Relaxed structures: Ra2VNbO6

One point defect at a time was put into Ra2VNbO6: O vacancy; Ra vacancy. The perfect cell has 30 atoms. Its lattice was held, and the atoms relaxed.

Ra2VNbO6 (Fm-3m), spin-polarized, not the ground state, relaxed in PBEsol:
{"group": "Fm-3m", "cell": {"a": 8.105}, "sites": [["Nb", "4a", 0, 0, 0], ["O", "24e", 0, 0, 0.25], ["Ra", "8c", 0.25, 0.25, 0.25], ["V", "4b", 0, 0, 0.5]]}

A neutral O vacancy in Ra2VNbO6 (Fm-3m), 30-atom cell, spin-polarized, not the ground state, relaxed in PBEsol:
{"group": "Fmm2", "cell": {"a": 8.105, "b": 24.316, "c": 8.105}, "sites": [["Nb", "4a", 0, 0, 0.6493], ["Nb", "8c", 0, 0.167, 0.1663], ["O", "4a", 0, 0, 0.4172], ["O", "8c", 0, 0.0815, 0.6738], ["O", "8c", 0, 0.0827, 0.1625], ["O", "8c", 0, 0.1654, 0.4161], ["O", "8c", 0, 0.1667, 0.9175], ["O", "8c", 0, 0.2494, 0.1668], ["O", "8d", 0.2468, 0, 0.6691], ["O", "16e", 0.2495, 0.1663, 0.167], ["Ra", "8b", 0.25, 0.25, 0.417], ["Ra", "16e", 0.2498, 0.0853, 0.9155], ["V", "4a", 0, 0, 0.172], ["V", "8c", 0, 0.1669, 0.6682]]}

A neutral O vacancy in Ra2VNbO6 (Fm-3m), 30-atom cell, spin-polarized, not the ground state, relaxed in r2SCAN:
{"group": "Fmm2", "cell": {"a": 8.186, "b": 24.558, "c": 8.186}, "sites": [["Nb", "4a", 0, 0, 0.647], ["Nb", "8c", 0, 0.1674, 0.1666], ["O", "4a", 0, 0, 0.4195], ["O", "8c", 0, 0.0793, 0.6758], ["O", "8c", 0, 0.0819, 0.1627], ["O", "8c", 0, 0.1649, 0.4135], ["O", "8c", 0, 0.1663, 0.9204], ["O", "8c", 0, 0.2472, 0.1673], ["O", "8d", 0.2458, 0, 0.6687], ["O", "16e", 0.2467, 0.1658, 0.167], ["Ra", "8b", 0.25, 0.25, 0.4173], ["Ra", "16e", 0.2494, 0.0853, 0.9149], ["V", "4a", 0, 0, 0.1675], ["V", "8c", 0, 0.1662, 0.6685]]}

A neutral Ra vacancy in Ra2VNbO6 (Fm-3m), 30-atom cell, spin-polarized, not the ground state, relaxed in PBEsol:
{"group": "I-4m2", "cell": {"a": 5.731, "c": 24.316}, "sites": [["Nb", "2b", 0, 0, 0.5], ["Nb", "4e", 0, 0, 0.1738], ["O", "4e", 0, 0, 0.0768], ["O", "4e", 0, 0, 0.2514], ["O", "4e", 0, 0, 0.4164], ["O", "8g", 0.249, 0.249, 0.5], ["O", "16j", 0.2466, 0.2529, 0.8339], ["Ra", "2d", 0, 0.5, 0.75], ["Ra", "4f", 0, 0.5, 0.0869], ["Ra", "4f", 0, 0.5, 0.5838], ["V", "2a", 0, 0, 0], ["V", "4e", 0, 0, 0.3321]]}

A neutral Ra vacancy in Ra2VNbO6 (Fm-3m), 30-atom cell, spin-polarized, not the ground state, relaxed in r2SCAN:
{"group": "I-4m2", "cell": {"a": 5.788, "c": 24.558}, "sites": [["Nb", "2c", 0, 0.5, 0.25], ["Nb", "4f", 0, 0.5, 0.5748], ["O", "4f", 0, 0.5, 0.0011], ["O", "4f", 0, 0.5, 0.1653], ["O", "4f", 0, 0.5, 0.6756], ["O", "8h", 0.2438, 0.2562, 0.25], ["O", "16j", 0.2433, 0.2505, 0.5844], ["Ra", "2b", 0, 0, 0.5], ["Ra", "4e", 0, 0, 0.1636], ["Ra", "4e", 0, 0, 0.3336], ["V", "2d", 0, 0.5, 0.75], ["V", "4f", 0, 0.5, 0.0836]]}
